Relaxed crystal structures

La3In (P63/mmc), relaxed in r2SCAN:
{"group": "P6_3/mmc", "cell": {"a": 7.324, "c": 5.675}, "sites": [["La", "6h", 0.8204, 0.6408, 0.25], ["In", "2c", "1/3", "2/3", 0.25]]}

La3In (I4/mmm), relaxed in r2SCAN:
{"group": "I4/mmm", "cell": {"a": 4.992, "c": 10.44}, "sites": [["In", "2a", 0, 0, 0], ["La", "2b", 0, 0, 0.5], ["La", "4d", 0, 0.5, 0.25]]}

Ca3In (P63/mmc), relaxed in r2SCAN:
{"group": "P6_3/mmc", "cell": {"a": 5.583, "c": 10.102}, "sites": [["Ca", "2b", 0, 0, 0.25], ["Ca", "4f", "1/3", "2/3", 0.574], ["In", "2c", "1/3", "2/3", 0.25]]}

La3In (Pmmn), relaxed in r2SCAN:
{"group": "Pmmn", "origin": 2, "cell": {"a": 5.688, "b": 7.203, "c": 6.369}, "sites": [["La", "2a", 0.25, 0.25, 0.1182], ["La", "4e", 0.25, 0.0042, 0.6837], ["In", "2b", 0.25, 0.75, 0.1844]]}

La3In (Pmmn), relaxed in r2SCAN:
{"group": "Pmmn", "origin": 2, "cell": {"a": 5.843, "b": 7.004, "c": 6.422}, "sites": [["La", "2a", 0.25, 0.25, 0.1072], ["La", "4e", 0.25, 0.012, 0.629], ["In", "2b", 0.25, 0.75, 0.1646]]}

Sc3In (Pmmn), relaxed in r2SCAN:
{"group": "Pmmn", "origin": 2, "cell": {"a": 5.174, "b": 6.293, "c": 5.702}, "sites": [["Sc", "2a", 0.25, 0.25, 0.139], ["Sc", "4e", 0.25, 0.0028, 0.6585], ["In", "2b", 0.25, 0.75, 0.1677]]}
